Relaxed structures: R-3 La4Ti3O12(10-14) on F-43m AlAs(100)

1 cell of La4Ti3O12(10-14) on 4 of AlAs(100), with [1-210] along [001]; the film is strained by +4.9% and +2.1% in the plane and −2.2% along its normal. The learned potential PET-MAD placed the film on the substrate, for up to three pairs of terminations. DFT then relaxed up to 6 Å on each side of the interface, with the rest of the substrate held and the rest of the film rigid, and the same atoms of each slab alone.

The strained slab of R-3 La4Ti3O12(10-14) alone (20 La, 60 O and 15 Ti atoms), relaxed in r2SCAN+rVV10:
95
Lattice="4.0073 4.0073 0 -8.0146 8.0146 0 0 0 33.6" pbc="T T F"
O -1.904 9.751 6.785
La 3.254 4.269 7.596
O -1.21 2.498 7.973
O 0.966 4.623 8.105
Ti -1.457 8.927 8.174
O -0.213 7.366 8.335
La -2.127 5.748 8.926
Ti 1.266 6.211 9.039
O -5.103 10.637 9.042
O -2.801 8.071 9.09
O -7.02 8.396 9.242
O -4.602 5.976 9.462
La 0.431 2.972 9.84
O -2.108 3.785 10.239
O 2.644 5.167 10.157
O 0.021 5.464 10.526
La -4.791 8.207 10.515
Ti -4.17 11.524 10.485
O -2.386 6.352 11.133
O -3.232 10.034 11.111
La -1.048 8.504 11.366
O 2.237 2.865 11.537
Ti -1.562 4.916 11.906
O 0.583 0.599 11.955
O -0.313 3.237 12.436
La 1.789 5.57 12.418
O -4.842 6.518 12.673
O -2.972 4.06 12.775
Ti 1.28 2.121 13.007
O -0.648 5.808 13.307
O -2.519 8.199 13.251
O -5.167 9.033 13.543
La -3.327 10.716 13.567
O 2.071 3.616 14.061
Ti -3.927 7.324 14.151
O 0.291 1.375 14.529
O 1.743 6.24 14.838
La -0.521 7.935 14.755
La -0.814 4.207 15.045
O -3.079 5.904 14.965
O -5.632 6.766 15.274
Ti 2.594 4.819 15.649
O -3.399 8.528 15.743
La -6.027 9.443 16.23
O -4.179 11.125 16.266
O -0.684 6.336 16.498
O 1.185 3.945 16.552
Ti -2.615 10.023 16.792
O -2.406 4.079 17.036
O -0.536 1.688 17.091
O -1.047 8.92 17.328
La -3.215 6.597 17.352
O -5.831 7.511 17.846
Ti 0.192 7.212 17.936
O -3.604 9.277 18.314
La -0.409 3.816 18.54
O 1.856 2.12 18.623
La 3.306 4.095 18.83
O 1.041 5.791 18.75
O -1.513 6.653 19.059
Ti -5.309 8.714 19.434
O -3.287 4.408 19.528
La -1.908 9.33 20.015
O -4.067 7.005 20.051
O -0.572 2.216 20.283
O -6.717 7.84 20.337
Ti -2.502 5.904 20.577
O 1.713 3.967 20.821
O -4.431 9.59 20.876
O -0.918 4.791 21.168
La 0.999 6.435 21.185
O -1.777 7.446 21.605
Ti 0.322 3.097 21.707
O -3.463 5.202 22.064
La -4.185 11.517 22.21
O 1.141 1.669 22.483
O -2.017 10.018 22.465
O -1.26 2.581 23.085
Ti -1.063 8.511 23.06
La -4.46 7.78 23.163
O 0.855 4.242 23.38
O 0.126 6.879 23.419
La -1.658 5.035 23.76
O -4.647 10.066 24.133
O -2.226 7.642 24.335
O -4.175 5.431 24.542
O -6.424 7.971 24.541
Ti 1.491 5.83 24.591
La 0.899 2.28 24.694
O 2.989 4.658 25.286
Ti -3.743 11.071 25.418
O -2.252 3.427 25.498
O -0.064 5.57 25.625
La -0.56 7.83 25.986
O -3.169 10.1 26.672

The interface (28 Al, 28 As, 20 La, 60 O and 15 Ti atoms), relaxed in r2SCAN+rVV10:
151
Lattice="4.0073 4.0073 0 -8.0146 8.0146 0 0 0 51.84" pbc="T T F"
As -2.002 3.728 6.716
As 2.004 4.293 6.718
As -6.01 7.735 6.716
As -2.003 8.3 6.718
Al 2.007 2.007 6.895
Al -2.001 6.014 6.895
Al -4.006 4.005 8.188
Al 0 4.005 8.188
Al -8.013 8.013 8.188
Al -4.008 8.012 8.188
As 0.015 2 9.638
As -3.993 6.007 9.638
As -0.015 6.009 9.638
As -4.022 10.016 9.638
Al -2.004 2.004 11.051
Al 2.004 2.004 11.051
Al -6.011 6.011 11.051
Al -2.004 6.011 11.051
As -2.004 4.007 12.467
As 2.004 4.007 12.467
As -6.011 8.015 12.467
As -2.004 8.015 12.467
Al 0 0 13.884
Al -4.007 4.007 13.884
Al 0 4.007 13.884
Al -4.007 8.015 13.884
As 0 2.004 15.301
As -4.007 6.011 15.301
As 0 6.011 15.301
As -4.007 10.018 15.301
Al -2.004 2.004 16.718
Al 2.004 2.004 16.718
Al -6.011 6.011 16.718
Al -2.004 6.011 16.718
As -2.004 4.007 18.135
As 2.004 4.007 18.135
As -6.011 8.015 18.135
As -2.004 8.015 18.135
Al -0.002 7.977 19.544
Al -4.001 8.076 19.525
Al -0.017 0.023 19.567
Al 0.01 3.954 19.566
As -4.007 6.04 20.841
As 0.068 5.948 20.973
As -4.122 10.058 20.974
As 0.031 1.983 21.059
Al -6.04 6.164 22.205
Al -2.024 5.926 22.252
Al 2.051 5.927 22.5
Al -6.025 9.989 22.594
As -1.729 8.102 23.374
As -2.303 3.981 23.843
As -6.142 7.879 23.998
As 2.177 3.975 24.092
Al -3.811 7.624 24.303
Al -0.086 4.575 24.364
O -0.337 5.91 25.492
O -3.266 6.621 25.649
La -1.222 9.173 26.127
Ti -1.918 5.651 26.567
O -0.093 1.48 26.779
La 1.485 6.27 27.06
O -0.761 4.056 27.408
O -3.317 4.62 27.355
O -5.494 7.061 27.462
Ti 0.622 2.722 27.832
O -3.155 8.947 27.801
O -1.349 6.724 27.878
La -3.919 11.457 28.162
O -5.75 9.757 28.388
O 1.778 4.352 28.498
Ti -4.576 8.084 28.65
O -0.242 2.114 29.303
O -2.846 2.858 29.443
La -1.309 8.787 29.505
O -3.737 6.602 29.586
La -1.548 4.966 29.685
O -6.293 7.448 29.939
Ti 1.976 5.468 30.285
O -3.892 9.177 30.391
La 1.461 2.04 30.933
O 3.207 3.76 30.94
O 0.535 4.612 31.083
O -1.327 7.044 31.138
Ti -3.243 10.682 31.438
O -1.164 2.347 31.738
O -3.034 4.738 31.682
La -3.843 7.256 31.998
O -1.675 9.579 31.974
O -6.459 8.17 32.493
Ti -0.436 7.871 32.582
O -4.232 9.936 32.961
La -1.036 4.474 33.186
O 1.228 2.779 33.269
O 0.413 6.45 33.397
La 2.678 4.754 33.476
O -2.141 7.312 33.706
Ti -5.937 9.373 34.08
O -3.914 5.067 34.174
O -4.695 7.664 34.697
La -2.536 9.989 34.661
O -1.2 2.875 34.929
O -7.345 8.499 34.983
Ti -3.13 6.562 35.223
O 1.085 4.626 35.467
O -5.059 10.249 35.523
O -1.563 5.459 35.759
La 0.277 7.143 35.783
O -2.339 8.057 36.278
Ti -0.323 3.751 36.367
O -4.12 5.816 36.745
La 3.083 4.362 36.971
O -6.674 6.674 37.054
O 0.525 2.331 37.181
La -5.224 8.649 37.261
O -2.028 3.193 37.49
Ti -1.817 9.26 37.865
O 0.205 4.955 37.959
La -2.423 5.87 38.446
O -0.575 7.552 38.482
O -5.095 10.777 38.714
O -3.226 8.386 38.768
Ti 0.989 6.45 39.008
O -4.946 6.13 39.308
O -6.817 8.521 39.252
La 0.329 3.043 39.499
O 2.541 5.402 39.518
O -2.425 3.998 40.032
Ti -4.187 11.632 40.157
O -0.007 5.759 40.536
La -4.654 8.033 40.814
O -2.544 6.59 40.947
La -0.83 8.32 40.899
O -3.386 10.237 41
O 2.011 3.226 41.113
O 0.056 0.826 41.902
Ti -1.61 5.062 41.875
O -0.505 3.418 42.013
La 1.769 5.651 42.187
Ti 1.266 2.403 42.563
O -3.076 4.143 42.628
O -5.035 6.273 42.711
O -5.414 9.159 42.795
O -0.782 6.05 43.118
La -3.595 10.835 43.404
O 1.907 3.658 43.683
O -3.006 8.505 43.928
Ti -4.465 7.301 44.205
La -0.796 8.165 44.337
O -6.062 7.528 44.946
O -3.745 5.949 45.147

The strained slab of R-3 La4Ti3O12(10-14) alone (20 La, 60 O and 15 Ti atoms), relaxed in r2SCAN+rVV10:
95
Lattice="4.0073 4.0073 0 -8.0146 8.0146 0 0 0 33.6" pbc="T T F"
O -2.913 6.023 6.87
O -0.219 6.708 7.225
La -4.736 5.036 7.588
Ti -1.58 5.702 8.064
O -0.133 1.377 8.38
O -0.463 4.159 8.573
La 1.491 6.28 8.779
O -5.402 6.915 8.988
O -3.067 4.653 9.099
Ti 0.643 2.688 9.356
O -3.209 8.908 9.423
O -1.311 6.728 9.58
La -3.911 11.331 9.799
O -5.817 9.697 9.912
O 1.801 4.303 10.157
Ti -4.591 7.989 10.213
O -0.327 2.354 10.823
La -1.354 8.73 11.042
O 1.084 6.813 11.089
O -3.75 6.589 11.202
La -1.635 4.989 11.251
O -6.3 7.436 11.497
Ti 1.93 5.431 11.905
O -3.936 9.203 11.966
La 1.397 2.06 12.503
O 3.211 3.773 12.508
O 0.537 4.576 12.733
O -1.361 7.02 12.737
Ti -3.261 10.668 13.023
O -1.182 2.333 13.322
O -3.053 4.724 13.267
La -3.861 7.241 13.583
O -1.693 9.565 13.559
O -6.477 8.155 14.077
Ti -0.454 7.857 14.167
O -4.251 9.921 14.545
La -1.055 4.46 14.771
O 1.21 2.765 14.854
O 0.394 6.436 14.981
La 2.66 4.739 15.061
O -2.159 7.298 15.29
Ti -5.955 9.358 15.665
O -3.933 5.053 15.759
La -2.554 9.975 16.246
O -4.713 7.65 16.282
O -1.218 2.861 16.514
O -7.364 8.484 16.568
Ti -3.148 6.548 16.808
O 1.067 4.611 17.052
O -5.077 10.235 17.107
O -1.581 5.445 17.344
La 0.258 7.129 17.368
O -2.357 8.043 17.862
Ti -0.342 3.737 17.952
O -4.138 5.802 18.33
La 3.065 4.348 18.556
O -2.685 10.667 18.639
O 0.507 2.316 18.766
La -5.242 8.634 18.846
O -2.047 3.178 19.075
O 0.187 4.94 19.544
Ti -1.835 9.246 19.45
La -2.442 5.855 20.031
O -0.594 7.538 20.067
O -5.113 10.763 20.299
O -3.244 8.372 20.353
Ti 0.971 6.436 20.593
O -6.835 8.506 20.837
O -4.965 6.115 20.892
La 0.31 3.029 21.084
O 2.522 5.388 21.102
O -2.443 3.984 21.617
Ti -4.205 11.618 21.741
O -0.026 5.744 22.121
La -4.672 8.019 22.399
O -2.562 6.575 22.532
La -0.848 8.306 22.483
O -3.404 10.223 22.585
O 1.992 3.211 22.698
O 0.037 0.812 23.487
Ti -1.629 5.047 23.46
O -0.523 3.404 23.598
La 1.751 5.636 23.772
Ti 1.248 2.389 24.147
O -3.095 4.129 24.213
O -5.054 6.259 24.296
O -5.432 9.145 24.38
O -0.8 6.035 24.702
La -3.613 10.82 24.989
O 1.889 3.643 25.268
O -3.025 8.491 25.513
Ti -4.484 7.286 25.79
La -0.814 8.151 25.922
O -6.08 7.513 26.53
O -3.764 5.935 26.732

The interface (28 Al, 28 As, 20 La, 60 O and 15 Ti atoms), relaxed in r2SCAN+rVV10:
151
Lattice="4.0073 4.0073 0 -8.0146 8.0146 0 0 0 53.76" pbc="T T F"
As -2.001 3.984 6.669
As -6.008 7.992 6.669
Al -3.483 4.006 8.461
Al -0.526 4.009 8.466
Al -7.49 8.014 8.461
Al -4.533 8.017 8.466
As 0.004 2.005 9.778
As -4.003 6.012 9.778
As 0 6.012 9.78
As -4.007 10.019 9.78
Al 2.004 2.027 11.209
Al -2.004 6.035 11.209
Al 2.005 5.987 11.207
Al -2.003 9.994 11.207
As -2.004 4.007 12.618
As 2.004 4.007 12.618
As -6.011 8.015 12.618
As -2.004 8.015 12.618
Al 0 0 14.035
Al -4.007 4.007 14.035
Al 0 4.007 14.035
Al -4.007 8.015 14.035
As 0 2.004 15.452
As -4.007 6.011 15.452
As 0 6.011 15.452
As -4.007 10.018 15.452
Al -2.004 2.004 16.869
Al 2.004 2.004 16.869
Al -6.011 6.011 16.869
Al -2.004 6.011 16.869
As -2.004 4.007 18.285
As 2.004 4.007 18.285
As -6.011 8.015 18.285
As -2.004 8.015 18.285
Al 0 0 19.702
Al -4.007 4.007 19.702
Al 0 4.007 19.702
Al -4.007 8.015 19.702
As 0.116 1.998 21.101
As -4.077 6.02 21.13
As -0.045 6.018 21.082
As -4.021 10.008 21.158
Al -1.966 1.974 22.324
Al -2.052 6.096 22.491
Al -2.054 10.046 22.632
Al -5.965 9.928 22.681
As -2.056 3.968 23.697
As 2.111 4.109 23.853
As -2.164 8.011 24.056
As -6.062 7.934 24.209
Al 0 3.796 24.905
Al -4.012 4.404 25.042
Al -0.156 0.304 25.614
Al -4.073 7.741 25.764
As 0.337 2.406 26.653
As -3.478 5.658 26.874
O -4.437 8.8 27.139
O -4.391 11.448 27.114
La -6.251 6.464 28.067
Ti -5.476 9.989 28.203
O -1.635 3.673 28.895
La -0.89 1.145 29.092
O -6.414 8.686 29.112
O 1.247 3.504 29.232
O -4.331 6.596 29.575
O -4.349 10.571 29.599
O -2.203 8.728 29.725
Ti -0.337 4.502 29.775
La -3.722 4.022 30.124
O -1.367 6.12 30.289
O 1.292 5.802 30.624
Ti -3.099 7.351 30.628
O -0.611 3.617 31.304
O -0.159 0.987 31.381
La -6.276 6.637 31.47
La 1.944 2.388 31.55
O -4.487 8.29 31.587
O -3.59 5.702 31.893
Ti -1.555 1.881 32.248
O -1.852 8.107 32.313
La -0.943 5.368 32.878
O 0.746 7.186 32.92
O 1.617 4.476 33.082
O -4.006 10.641 33.095
Ti -4.367 4.725 33.395
O -6.304 8.94 33.639
O -0.681 2.796 33.695
O -5.471 6.292 33.931
La -3.787 8.132 33.955
O -2.873 5.516 34.449
Ti -7.179 7.532 34.539
O -1.107 7.743 34.917
La 1.447 2.924 35.143
O -0.249 5.188 35.226
La -2.281 2.631 35.433
O 3.423 4.373 35.353
O -3.73 9.834 35.662
Ti -1.67 6.038 36.037
O -5.975 8.06 36.131
La -5.06 5.432 36.618
O -3.378 7.28 36.654
O -0.153 2.76 36.886
O -2.544 4.63 36.94
Ti -4.48 8.845 37.18
O 1.598 5.045 37.424
O -0.793 6.916 37.48
La 0.108 0.23 37.74
O -5.583 10.412 37.716
O -2.985 9.636 38.234
Ti 0.724 3.637 38.324
O -5.226 7.855 38.702
La -2.673 3.036 38.928
O -4.369 5.3 39.011
O -0.697 4.485 39.138
La -2.394 6.751 39.218
O 0.165 1.932 39.447
Ti -5.79 6.151 39.822
O 1.927 4.165 39.916
La -5.173 9.552 40.403
O -3.491 11.4 40.439
O -0.265 6.88 40.671
O -2.656 8.749 40.725
Ti -0.585 0.942 40.965
O -2.522 5.158 41.209
O -4.913 7.028 41.264
O -1.633 2.494 41.474
La 0.015 4.289 41.456
O 0.97 1.535 41.989
Ti -3.417 3.781 42.114
O 2.731 3.953 42.493
La -3.009 7.321 42.771
La -6.73 7.137 42.855
O -4.453 9.431 42.904
O -0.805 8.589 42.957
O 0.198 5.971 43.07
Ti 2.034 2.35 43.832
O -2.201 4.016 43.859
O 0.391 3.455 43.97
La -1.384 1.722 44.144
Ti -0.625 5.226 44.52
O -6.899 8.898 44.585
O -4.769 6.939 44.668
O -1.883 6.561 44.752
O 3.022 3.178 45.075
La -4.215 4.373 45.361
O 0.63 5.867 45.64
O -2.538 8.969 45.885
Ti -3.742 7.509 46.162
La -6.884 7.172 46.294
O -3.515 5.913 46.903
O -5.093 8.229 47.104
